Relaxed point defects in NaZr5N7 (Cmcm)

Each is one defect in a periodic cell, named by the atoms that it adds and removes. Nearby atoms may have rearranged, and its site needn't be the most stable one. Unless it was free, the lattice is the bulk crystal's, which may come from another functional.

One interstitial Zr atom (N70Na10Zr51, charge +2), loosely relaxed in r2SCAN:
131
Lattice="-8.0423 -5.3624 0 8.0423 -5.3624 0 0 0 19.7958" pbc="T T T"
N 3.22 -3.902 0.544
N -1.608 -9.26 0.633
N 0 -3.897 0.632
N 1.609 -9.292 0.694
N -3.219 -3.93 0.697
Zr -3.133 -7.921 1.327
Zr 1.525 -2.559 1.326
Zr 3.219 -7.914 1.516
Zr 0.015 -7.84 1.525
Zr -1.619 -2.48 1.521
N -1.592 -6.37 1.935
N -0.014 -1.004 1.937
N 1.608 -6.36 1.97
N 4.826 -6.36 1.971
N -4.824 -6.453 2.068
Zr 3.218 -5.152 3.1
Zr 0.034 -5.011 3.112
Zr 6.401 -5.016 3.109
Zr -6.508 -4.941 3.054
Zr -3.144 -4.941 3.054
N -0.032 -8.987 3.24
N -4.826 -3.665 3.217
N -1.578 -3.625 3.239
N 1.736 -3.524 3.222
N 4.699 -3.523 3.222
Zr -4.824 -7.409 3.867
N -6.285 -6.065 4.82
N -3.369 -6.064 4.819
Na -1.527 -7.682 4.877
Na 1.599 -7.659 4.909
N 3.215 -5.916 4.911
N -0.006 -5.836 4.894
N 6.435 -5.836 4.893
Na -3.211 -2.297 4.908
Na -0.085 -2.316 4.882
Na 3.214 -2.322 6.164
N 0.035 -9.117 6.627
N -4.827 -3.799 6.622
N -1.647 -3.755 6.627
Zr 3.216 -5.175 6.74
Zr -6.45 -5.12 6.68
Zr -3.203 -5.12 6.68
Zr 0.005 -5.086 6.724
Zr 6.426 -5.085 6.724
N 1.623 -3.758 6.745
N 4.807 -3.757 6.745
N -1.609 -6.5 7.897
N 1.616 -6.519 7.893
N 4.816 -6.519 7.892
N -0.002 -1.137 7.897
N -4.827 -6.497 7.966
Zr 3.215 -7.979 8.307
Zr 0.022 -7.933 8.304
Zr -1.633 -2.57 8.305
Zr -3.165 -7.946 8.447
Zr 1.552 -2.583 8.448
N 1.611 -9.351 9.234
N -3.22 -3.988 9.234
N -1.598 -9.342 9.264
N -0.01 -3.981 9.265
N 3.217 -3.989 9.333
Zr -4.826 -5.413 9.905
Zr -1.598 -5.401 9.903
Zr 1.621 -5.428 9.917
Zr 4.811 -5.426 9.917
Zr -0.013 -0.039 9.903
N 3.216 -6.853 10.489
N -3.211 -6.841 10.512
N 0.001 -6.844 10.49
N -1.614 -1.482 10.49
N 1.599 -1.478 10.512
Zr -1.602 -8.235 11.495
Zr 1.608 -8.242 11.478
Zr -3.22 -2.881 11.479
Zr -0.011 -2.872 11.496
Zr 3.215 -2.895 11.501
N 0.002 -9.682 11.849
N -1.612 -4.319 11.849
N -4.826 -4.313 11.855
N 1.6 -4.325 11.861
N 4.833 -4.324 11.861
N -4.825 -7.051 13.124
N -1.605 -7.055 13.124
N 1.609 -7.062 13.112
N 4.826 -7.062 13.112
Zr -6.434 -5.689 13.071
Zr -3.217 -5.688 13.071
Zr 0.003 -5.689 13.071
Zr 3.217 -5.697 13.072
Zr 6.43 -5.688 13.072
N -0.003 -1.693 13.125
Na 0.003 -8.41 14.844
Na 3.218 -8.408 14.83
N -6.432 -4.807 14.82
N -3.215 -4.807 14.82
N 0.004 -4.813 14.82
N 3.219 -4.816 14.817
N 6.433 -4.812 14.82
Na -1.608 -3.046 14.845
Na -3.217 -8.406 14.852
Na 1.611 -3.045 14.852
N -4.824 -7.007 16.522
N -1.614 -7.011 16.53
N 1.609 -7.033 16.528
N 4.83 -7.033 16.528
N 0.01 -1.648 16.53
Zr 3.219 -5.656 16.588
Zr -6.433 -5.633 16.598
Zr -3.216 -5.634 16.598
Zr 0.004 -5.641 16.597
Zr 6.432 -5.639 16.598
N -0.004 -9.645 17.802
N -4.824 -4.301 17.837
N -1.602 -4.282 17.802
N 1.603 -4.289 17.778
N 4.834 -4.29 17.778
Zr -1.588 -8.16 18.167
Zr 1.604 -8.141 18.195
Zr -3.213 -2.781 18.193
Zr -0.02 -2.8 18.164
Zr 3.218 -2.819 18.154
N 0.008 -6.82 19.14
N 3.219 -6.818 19.133
N -1.614 -1.457 19.141
N -3.232 -6.803 19.155
N 1.625 -1.439 19.158
Zr 1.628 -5.351 19.725
Zr 4.804 -5.353 19.723
Zr -4.823 -5.323 19.711
Zr -0.016 -10.687 19.755
Zr -1.593 -5.324 19.756

N in place of one Na atom (N71Na9Zr50, charge +2), loosely relaxed in r2SCAN:
130
Lattice="-8.0423 -5.3624 0 8.0423 -5.3624 0 0 0 19.7958" pbc="T T T"
N -3.213 -3.944 0.59
N 0.001 -3.946 0.614
N 3.214 -3.942 0.59
N -1.614 -9.343 0.685
N 1.616 -9.346 0.686
Zr -3.235 -7.888 1.535
Zr 3.234 -7.888 1.538
Zr 0 -7.834 1.539
Zr -1.602 -2.554 1.558
Zr 1.601 -2.555 1.558
N -0.001 -1.081 1.886
N -4.851 -6.455 1.954
N -1.626 -6.457 1.97
N 1.626 -6.458 1.97
N 4.851 -6.456 1.955
Zr -6.435 -4.98 2.875
Zr 6.434 -4.977 2.874
N 0.002 -9.074 3.187
Zr -3.239 -5.099 3.168
Zr 3.238 -5.099 3.169
Zr -0.002 -5.012 3.212
N -4.858 -3.724 3.199
N -1.66 -3.719 3.209
N 1.656 -3.721 3.208
N 4.855 -3.723 3.197
N -6.861 -5.901 4.839
N 6.852 -5.867 4.845
N -3.389 -5.945 4.946
N 3.384 -5.944 4.947
Na -2.955 -2.354 4.945
Na 2.956 -2.356 4.948
Na -1.673 -7.697 4.972
Na 1.672 -7.692 4.972
N -0.002 -5.923 4.952
N 0.002 -0.547 5.384
N 0.003 -9.01 6.731
Zr -3.261 -5.098 6.731
Zr 3.262 -5.097 6.732
Zr -0.001 -5.013 6.7
N -4.907 -3.756 6.673
N 4.905 -3.754 6.673
N -1.667 -3.723 6.695
N 1.664 -3.724 6.696
Zr -6.504 -5.045 6.909
Zr 6.505 -5.041 6.909
N -4.852 -6.471 7.927
N -1.628 -6.461 7.93
N 1.63 -6.463 7.93
N 4.854 -6.47 7.927
N 0.002 -1.107 8.057
Zr -3.216 -7.912 8.332
Zr 3.218 -7.912 8.329
Zr 0.001 -7.84 8.379
Zr -1.611 -2.567 8.36
Zr 1.612 -2.569 8.361
N -1.61 -9.346 9.231
N 1.614 -9.347 9.229
N -3.224 -3.954 9.29
N 0.002 -3.957 9.285
N 3.227 -3.954 9.289
Zr -4.819 -5.386 9.928
Zr -1.614 -5.376 9.91
Zr 1.617 -5.377 9.91
Zr 4.821 -5.387 9.931
Zr 0.002 -0.037 9.97
N -3.214 -6.821 10.511
N 0.001 -6.818 10.517
N 3.215 -6.822 10.511
N -1.618 -1.449 10.56
N 1.619 -1.45 10.561
Zr -1.613 -8.209 11.497
Zr 1.614 -8.21 11.496
Zr -3.214 -2.852 11.495
Zr 0 -2.86 11.506
Zr 3.215 -2.852 11.494
N 0.001 -9.642 11.889
N -4.828 -4.295 11.873
N -1.609 -4.299 11.878
N 1.612 -4.299 11.878
N 4.833 -4.296 11.873
N -4.815 -7.042 13.143
N -1.607 -7.044 13.136
N 1.613 -7.045 13.136
N 4.82 -7.041 13.143
Zr -6.428 -5.679 13.078
Zr -3.216 -5.674 13.079
Zr 0.001 -5.681 13.073
Zr 3.219 -5.674 13.079
Zr 6.432 -5.679 13.079
N 0.003 -1.679 13.146
Na -3.216 -8.407 14.83
Na 0.005 -8.42 14.834
Na 3.223 -8.408 14.831
N -6.424 -4.813 14.84
N -3.208 -4.811 14.841
N 0.004 -4.82 14.838
N 3.216 -4.811 14.841
N 6.432 -4.812 14.841
Na -1.601 -3.046 14.827
Na 1.608 -3.045 14.828
N -4.818 -7.035 16.547
N 4.822 -7.035 16.547
N 0.002 -1.675 16.54
N -1.605 -7.041 16.559
N 1.609 -7.04 16.558
Zr -6.431 -5.672 16.598
Zr -3.215 -5.671 16.597
Zr 0.001 -5.668 16.598
Zr 3.217 -5.671 16.597
Zr 6.433 -5.673 16.598
N 0.001 -9.638 17.811
N -4.832 -4.288 17.814
N -1.606 -4.297 17.809
N 1.607 -4.297 17.809
N 4.832 -4.289 17.814
Zr -1.609 -8.199 18.195
Zr 1.607 -8.199 18.194
Zr -3.208 -2.854 18.187
Zr -0.001 -2.855 18.175
Zr 3.207 -2.853 18.187
N -1.614 -1.444 19.136
N 1.611 -1.444 19.135
N -3.215 -6.816 19.182
N -0.001 -6.828 19.2
N 3.213 -6.817 19.183
Zr -4.807 -5.381 19.732
Zr 4.806 -5.383 19.73
Zr 0 -0.045 19.712
Zr -1.61 -5.361 19.785
Zr 1.61 -5.362 19.784

N in place of one Na atom (N71Na9Zr50, charge +4), loosely relaxed in r2SCAN:
130
Lattice="-8.0423 -5.3624 0 8.0423 -5.3624 0 0 0 19.7958" pbc="T T T"
Zr -1.608 -5.352 0.005
Zr 1.609 -5.353 0.004
N -3.209 -3.941 0.601
N 0.003 -3.945 0.628
N 3.213 -3.941 0.601
N -1.625 -9.362 0.755
N 1.63 -9.363 0.752
Zr -3.25 -7.872 1.541
Zr 3.248 -7.872 1.542
Zr 0.002 -7.809 1.567
Zr -1.602 -2.55 1.569
Zr 1.604 -2.549 1.569
N 0.002 -1.076 1.928
N -1.627 -6.456 1.989
N 1.63 -6.455 1.989
N -4.853 -6.443 1.966
N 4.855 -6.445 1.966
Zr -6.411 -4.929 2.797
Zr 6.415 -4.929 2.795
N 0.001 -9.088 3.222
Zr -3.232 -5.096 3.168
Zr 3.235 -5.094 3.167
Zr 0.002 -4.998 3.212
N -4.855 -3.705 3.222
N -1.66 -3.709 3.221
N 1.661 -3.708 3.222
N 4.858 -3.706 3.221
Na -1.655 -7.679 4.948
Na 1.655 -7.679 4.948
N -3.389 -5.935 4.947
N -0.001 -5.925 4.947
N 3.388 -5.935 4.946
Na -3.119 -2.419 4.947
Na 3.116 -2.417 4.948
N 0.004 -0.869 4.947
N -1.176 -0.81 4.943
N 1.186 -0.799 4.952
N -0.002 -9.089 6.673
Zr -3.232 -5.096 6.725
Zr 3.232 -5.093 6.723
Zr -0.001 -4.997 6.68
N -4.856 -3.708 6.671
N -1.661 -3.708 6.672
N 1.658 -3.707 6.671
N 4.856 -3.708 6.672
Zr -6.412 -4.928 7.098
Zr 6.413 -4.931 7.099
N -1.629 -6.457 7.905
N 1.63 -6.455 7.904
N -4.854 -6.444 7.928
N 4.85 -6.448 7.929
N 0.002 -1.077 7.965
Zr 0.002 -7.809 8.327
Zr 1.602 -2.551 8.325
Zr -1.601 -2.549 8.325
Zr -3.25 -7.875 8.352
Zr 3.242 -7.877 8.352
N -1.625 -9.363 9.138
N 1.625 -9.368 9.143
N -3.208 -3.941 9.291
N 0 -3.946 9.265
N 3.211 -3.942 9.291
Zr -1.61 -5.355 9.889
Zr 1.607 -5.354 9.889
Zr -4.793 -5.383 9.966
Zr 4.795 -5.382 9.968
Zr -0.003 -0.07 9.989
N -3.215 -6.82 10.487
N -0.001 -6.84 10.457
N 3.214 -6.82 10.485
N -1.611 -1.44 10.545
N 1.607 -1.439 10.544
Zr -1.61 -8.184 11.481
Zr 1.607 -8.186 11.479
Zr -3.206 -2.857 11.495
Zr -0.001 -2.856 11.512
Zr 3.203 -2.855 11.494
N -0.001 -9.633 11.844
N -4.837 -4.284 11.859
N -1.604 -4.299 11.87
N 1.605 -4.299 11.869
N 4.837 -4.283 11.86
N -4.82 -7.031 13.131
N -1.605 -7.042 13.118
N 1.607 -7.042 13.117
N 4.821 -7.031 13.131
Zr -6.433 -5.669 13.085
Zr -3.216 -5.669 13.085
Zr 0 -5.666 13.083
Zr 3.217 -5.669 13.085
Zr 6.433 -5.669 13.085
N 0.001 -1.671 13.141
Na -3.217 -8.412 14.846
Na 0.002 -8.414 14.846
Na 3.22 -8.412 14.845
N -6.429 -4.807 14.844
N -3.208 -4.812 14.844
N 0.003 -4.82 14.845
N 3.214 -4.812 14.844
N 6.434 -4.807 14.845
Na -1.605 -3.047 14.846
Na 1.607 -3.047 14.846
N 0.003 -1.671 16.547
N -4.818 -7.031 16.557
N -1.603 -7.043 16.57
N 1.609 -7.042 16.57
N 4.823 -7.032 16.558
Zr -6.431 -5.669 16.605
Zr -3.215 -5.67 16.603
Zr 0.002 -5.665 16.607
Zr 3.218 -5.67 16.602
Zr 6.434 -5.669 16.605
N 0.002 -9.633 17.844
N -4.834 -4.284 17.83
N -1.604 -4.3 17.819
N 1.609 -4.299 17.819
N 4.837 -4.284 17.829
Zr -1.608 -8.186 18.208
Zr 1.609 -8.186 18.207
Zr -3.204 -2.855 18.195
Zr 0 -2.858 18.176
Zr 3.205 -2.853 18.196
N -1.606 -1.439 19.145
N 1.607 -1.439 19.145
N -3.211 -6.819 19.201
N 0.001 -6.841 19.233
N 3.214 -6.821 19.202
Zr -4.793 -5.385 19.724
Zr 4.795 -5.385 19.722
Zr 0.001 -0.067 19.702

N in place of one Na atom (N71Na9Zr50, charge -2), loosely relaxed in r2SCAN:
130
Lattice="-8.0423 -5.3624 0 8.0423 -5.3624 0 0 0 19.7958" pbc="T T T"
N -3.231 -3.932 0.623
N -0.002 -3.932 0.634
N 3.232 -3.931 0.625
N -1.608 -9.326 0.682
N 1.607 -9.326 0.679
Zr -3.221 -7.944 1.546
Zr 0.001 -7.863 1.502
Zr 3.222 -7.944 1.548
Zr -1.61 -2.599 1.518
Zr 1.61 -2.602 1.516
N -0.001 -1.065 1.836
N -4.853 -6.437 1.974
N -1.624 -6.434 1.964
N 1.624 -6.435 1.962
N 4.851 -6.437 1.975
Zr -6.507 -5.057 2.964
Zr 6.505 -5.054 2.964
Zr -3.264 -5.113 3.148
Zr 3.262 -5.111 3.149
N -0.001 -8.992 3.17
Zr 0 -5.023 3.181
N -4.901 -3.744 3.225
N -1.667 -3.719 3.206
N 1.664 -3.718 3.206
N 4.899 -3.743 3.227
N 0.002 -0.517 4.503
Na -1.67 -7.702 4.929
Na 1.668 -7.706 4.928
N -3.38 -5.941 4.95
N -0.001 -5.918 4.944
N 3.379 -5.941 4.95
Na -2.973 -2.362 4.943
Na 2.971 -2.364 4.944
N -6.845 -5.861 5.046
N 6.852 -5.866 5.045
N -0.001 -9.066 6.702
Zr -3.24 -5.113 6.742
Zr 3.241 -5.112 6.742
Zr 0.001 -5.023 6.698
N -4.858 -3.717 6.692
N -1.659 -3.716 6.681
N 1.659 -3.716 6.681
N 4.859 -3.717 6.691
Zr -6.434 -5.002 7.038
Zr 6.437 -5.003 7.036
N -4.848 -6.424 7.934
N -1.621 -6.436 7.921
N 1.623 -6.434 7.922
N 4.848 -6.425 7.934
N 0.002 -1.04 8.001
Zr -3.244 -7.921 8.373
Zr 0.002 -7.855 8.359
Zr 3.245 -7.919 8.372
Zr -1.596 -2.594 8.36
Zr 1.599 -2.596 8.361
N -1.609 -9.326 9.194
N 1.61 -9.327 9.196
N -3.218 -3.923 9.282
N 0 -3.926 9.255
N 3.22 -3.923 9.281
Zr -1.604 -5.363 9.906
Zr 1.607 -5.363 9.905
Zr -4.797 -5.379 9.959
Zr 4.799 -5.379 9.958
Zr -0.001 -0.04 9.977
N 0.001 -6.856 10.519
N -3.219 -6.845 10.538
N 3.221 -6.847 10.537
N -1.608 -1.473 10.575
N 1.613 -1.472 10.575
Zr -1.606 -8.166 11.479
Zr 1.608 -8.165 11.478
Zr -3.209 -2.82 11.488
Zr -0.001 -2.825 11.5
Zr 3.209 -2.822 11.49
N 0.001 -9.669 11.885
N -4.832 -4.319 11.88
N -1.604 -4.326 11.884
N 1.608 -4.325 11.884
N 4.835 -4.318 11.879
N -1.607 -7.047 13.142
N 1.61 -7.047 13.141
Zr -6.43 -5.66 13.077
Zr -3.215 -5.66 13.078
Zr 0.001 -5.658 13.077
Zr 3.218 -5.66 13.078
Zr 6.434 -5.66 13.077
N -4.819 -7.044 13.154
N 4.823 -7.043 13.153
N 0.002 -1.683 13.159
N -6.426 -4.815 14.847
N -3.211 -4.816 14.847
N 0.002 -4.824 14.849
N 3.216 -4.816 14.847
N 6.431 -4.815 14.847
Na -3.218 -8.403 14.86
Na 0.003 -8.414 14.862
Na 3.221 -8.404 14.86
Na -1.605 -3.041 14.863
Na 1.609 -3.041 14.863
N -4.818 -7.05 16.533
N -1.609 -7.052 16.541
N 1.612 -7.051 16.541
N 4.82 -7.05 16.534
N 0.002 -1.687 16.532
Zr -6.43 -5.666 16.623
Zr -3.218 -5.664 16.624
Zr 0.001 -5.668 16.629
Zr 3.219 -5.665 16.623
Zr 6.432 -5.667 16.623
N 0 -9.672 17.789
N -4.832 -4.327 17.81
N -1.609 -4.328 17.805
N 1.611 -4.328 17.805
N 4.833 -4.326 17.811
Zr -1.611 -8.174 18.208
Zr 1.612 -8.174 18.209
Zr -3.217 -2.82 18.209
Zr -0.001 -2.83 18.195
Zr 3.214 -2.821 18.206
N -3.22 -6.847 19.148
N 0 -6.842 19.14
N 3.219 -6.847 19.147
N -1.615 -1.477 19.106
N 1.618 -1.475 19.107
Zr -0.002 -0.032 19.715
Zr -4.813 -5.385 19.758
Zr -1.612 -5.372 19.781
Zr 1.613 -5.372 19.781
Zr 4.813 -5.386 19.757

N in place of one Na atom (N71Na9Zr50, charge -4), loosely relaxed in r2SCAN:
130
Lattice="-8.0423 -5.3624 0 8.0423 -5.3624 0 0 0 19.7958" pbc="T T T"
Zr 1.622 -5.367 0.002
N -1.588 -9.257 0.61
N 1.616 -9.273 0.62
N 0.002 -3.885 0.649
N 3.252 -3.906 0.604
N -3.178 -3.909 0.696
Zr -1.584 -2.447 1.352
Zr -3.19 -7.934 1.564
Zr 0.006 -7.899 1.584
Zr 3.231 -7.933 1.561
Zr 1.628 -2.587 1.564
N 4.857 -6.434 1.946
N -0.014 -1.072 1.946
N -4.801 -6.421 1.983
N -1.605 -6.42 1.975
N 1.638 -6.43 1.979
Zr -3.256 -5.13 3.092
N 0.006 -9.061 3.225
Zr -6.435 -5.086 3.162
Zr 3.243 -5.113 3.159
Zr 6.45 -5.095 3.167
N -4.832 -3.694 3.217
N 1.685 -3.737 3.173
N 4.839 -3.707 3.219
Zr 0.028 -5.151 3.261
N -1.654 -3.603 3.486
N -0.72 -3.306 4.249
N -3.181 -5.862 4.898
Na 3.009 -2.375 4.943
Na 1.639 -7.764 4.983
Na -1.673 -7.749 4.972
N 0.005 -6.042 4.989
N 3.201 -5.932 4.953
N -6.393 -5.841 4.953
N 6.362 -5.833 4.959
Na -3.184 -2.298 5.086
N -0.004 -9.053 6.672
Zr -3.246 -5.098 6.741
Zr 3.227 -5.096 6.742
Zr 0 -5.04 6.708
N -4.829 -3.697 6.674
N -1.66 -3.727 6.68
N 1.635 -3.723 6.691
N 4.816 -3.691 6.674
Zr -6.454 -5.088 6.752
Zr 6.437 -5.078 6.754
N -4.831 -6.423 7.926
N -1.619 -6.42 7.926
N 1.602 -6.422 7.932
N 4.821 -6.429 7.926
N -0.007 -1.053 7.955
Zr -3.222 -7.929 8.347
Zr -0.005 -7.905 8.33
Zr -1.609 -2.561 8.34
Zr 1.6 -2.566 8.336
Zr 3.209 -7.93 8.35
N -1.612 -9.263 9.271
N 1.602 -9.264 9.272
N -3.227 -3.903 9.27
N -0.007 -3.904 9.251
N 3.219 -3.902 9.279
Zr -0.004 -10.718 9.901
Zr -4.828 -5.361 9.908
Zr -1.614 -5.357 9.895
Zr 1.607 -5.358 9.897
Zr 4.818 -5.358 9.906
N -3.222 -6.806 10.557
N -0.005 -6.806 10.552
N 3.215 -6.808 10.554
N -1.613 -1.449 10.552
N 1.607 -1.447 10.555
Zr -1.611 -8.153 11.462
Zr 1.601 -8.155 11.461
Zr -3.221 -2.796 11.465
Zr -0.003 -2.793 11.465
Zr 3.214 -2.795 11.465
N -0.002 -9.659 11.892
N -4.83 -4.299 11.887
N -1.61 -4.297 11.88
N 1.605 -4.297 11.883
N 4.825 -4.302 11.886
Zr 6.433 -5.641 13.045
N -4.826 -7.026 13.149
N -1.608 -7.024 13.146
N 1.608 -7.024 13.146
N 4.824 -7.027 13.147
Zr -6.434 -5.639 13.058
Zr -3.218 -5.641 13.054
Zr -0.001 -5.638 13.052
Zr 3.217 -5.642 13.054
N -0.001 -1.664 13.146
Na -3.209 -8.384 14.822
Na 0.013 -8.385 14.818
Na 3.22 -8.389 14.82
N -3.208 -4.802 14.843
N 0.01 -4.801 14.842
N 3.229 -4.808 14.847
N 6.443 -4.798 14.834
Na -1.6 -3.018 14.832
Na 1.624 -3.022 14.821
N -6.427 -4.809 14.851
N -4.807 -7.025 16.537
N -1.589 -7.025 16.543
N 1.626 -7.026 16.543
N 4.856 -7.019 16.557
Zr -6.417 -5.634 16.635
Zr -3.198 -5.645 16.619
Zr 0.015 -5.643 16.618
Zr 3.232 -5.636 16.628
Zr 6.453 -5.604 16.614
N 0.007 -1.653 16.56
N 0.013 -9.668 17.806
N -4.792 -4.295 17.822
N -1.59 -4.293 17.818
N 1.617 -4.293 17.815
N 4.846 -4.305 17.799
Zr -1.588 -8.139 18.238
Zr 1.616 -8.137 18.232
Zr -3.218 -2.801 18.202
Zr 0.037 -2.811 18.205
Zr 3.248 -2.788 18.217
N -3.208 -6.805 19.133
N 0.023 -6.808 19.143
N 3.232 -6.804 19.137
N 1.636 -1.432 19.134
N -1.594 -1.482 19.215
Zr 0.043 -10.679 19.786
Zr -4.804 -5.377 19.769
Zr -1.581 -5.35 19.792
Zr 4.811 -5.327 19.778

N in place of one Na atom (N71Na9Zr50, charge -3, atomic moments summing to 0.7 μB), loosely relaxed in r2SCAN:
130
Lattice="-8.0423 -5.3624 0 8.0423 -5.3624 0 0 0 19.7958" pbc="T T T"
Zr 1.625 -5.366 -0.001
Zr -1.594 -5.35 0.009
N -1.596 -9.256 0.61
N 1.617 -9.275 0.627
N 3.235 -3.91 0.613
N -3.179 -3.913 0.696
N -0.014 -3.894 0.668
Zr -1.595 -2.422 1.316
Zr -3.193 -7.955 1.554
Zr 0 -7.932 1.567
Zr 3.222 -7.944 1.573
Zr 1.624 -2.585 1.579
N -0.022 -1.083 1.947
N -4.811 -6.431 2.002
N -1.598 -6.389 1.994
N 1.619 -6.435 2.003
N 4.858 -6.445 1.951
Zr -3.3 -5.182 3.098
N -0.001 -9.063 3.232
Zr 0.096 -5.192 3.226
Zr -6.452 -5.096 3.176
Zr 3.264 -5.118 3.174
Zr 6.448 -5.103 3.182
N 1.673 -3.755 3.191
N -4.82 -3.713 3.231
N 4.844 -3.707 3.225
N -1.658 -3.587 3.537
N -0.81 -3.246 4.326
N -3.169 -5.87 4.909
Na 1.64 -7.762 5.002
Na -1.643 -7.732 4.984
N 0.031 -6.006 4.971
N -6.396 -5.868 4.953
N 3.203 -5.93 4.959
N 6.369 -5.873 4.96
Na 3.03 -2.388 4.976
Na -3.239 -2.305 5.137
N 0.003 -9.061 6.664
Zr 0.014 -5.041 6.725
N -4.824 -3.707 6.674
N -1.649 -3.73 6.672
N 1.641 -3.725 6.69
N 4.826 -3.697 6.669
Zr -6.446 -5.094 6.755
Zr -3.237 -5.105 6.759
Zr 3.235 -5.095 6.758
Zr 6.443 -5.086 6.752
N -4.824 -6.428 7.921
N -1.611 -6.424 7.92
N 1.608 -6.425 7.927
N 4.828 -6.435 7.919
N -0.001 -1.057 7.949
Zr -3.215 -7.938 8.347
Zr 0.001 -7.912 8.328
Zr -1.603 -2.562 8.344
Zr 1.61 -2.568 8.341
Zr 3.217 -7.937 8.352
N 0 -3.907 9.243
N -1.605 -9.266 9.267
N 1.609 -9.266 9.268
N -3.217 -3.91 9.261
N 3.226 -3.909 9.272
Zr 0.003 -10.717 9.896
Zr -4.824 -5.364 9.906
Zr -1.605 -5.36 9.893
Zr 1.611 -5.361 9.896
Zr 4.828 -5.361 9.902
N -3.216 -6.808 10.55
N 0.003 -6.81 10.546
N 3.221 -6.81 10.546
N -1.606 -1.451 10.543
N 1.613 -1.448 10.549
Zr -1.604 -8.15 11.456
Zr 1.609 -8.153 11.457
Zr -3.214 -2.793 11.459
Zr 0.005 -2.792 11.457
Zr 3.22 -2.792 11.458
N 0.004 -9.657 11.887
N -4.821 -4.297 11.88
N -1.603 -4.295 11.875
N 1.612 -4.295 11.878
N 4.831 -4.3 11.879
Zr -6.43 -5.637 13.045
Zr -3.213 -5.638 13.044
Zr 0.004 -5.636 13.044
Zr 3.222 -5.639 13.045
Zr 6.439 -5.638 13.033
N -4.821 -7.02 13.141
N -1.603 -7.017 13.139
N 1.615 -7.018 13.139
N 4.831 -7.022 13.14
N 0.005 -1.66 13.137
Na -3.212 -8.372 14.798
Na 0.012 -8.371 14.796
Na 3.219 -8.379 14.794
N -6.429 -4.8 14.843
N -3.21 -4.796 14.84
N 0.011 -4.797 14.841
N 3.228 -4.8 14.842
N 6.443 -4.788 14.825
Na -1.6 -3.019 14.809
Na 1.621 -3.015 14.797
N -4.815 -7.015 16.542
N -1.598 -7.015 16.545
N 1.62 -7.016 16.544
N 4.847 -7.008 16.556
Zr -6.423 -5.629 16.617
Zr -3.204 -5.634 16.612
Zr 0.007 -5.635 16.614
Zr 3.224 -5.628 16.616
Zr 6.445 -5.601 16.595
N 0 -1.644 16.559
N 0.007 -9.653 17.812
N -4.805 -4.285 17.832
N -1.599 -4.282 17.82
N 1.611 -4.286 17.829
N 4.841 -4.292 17.808
Zr -1.599 -8.143 18.223
Zr 1.612 -8.134 18.22
Zr -3.226 -2.799 18.193
Zr 0.031 -2.803 18.199
Zr 3.232 -2.778 18.215
N -3.208 -6.802 19.149
N 3.217 -6.806 19.15
N 1.631 -1.439 19.146
N 0.012 -6.803 19.156
N -1.602 -1.483 19.219
Zr 0.036 -10.674 19.781
Zr -4.825 -5.374 19.773
Zr 4.806 -5.316 19.774
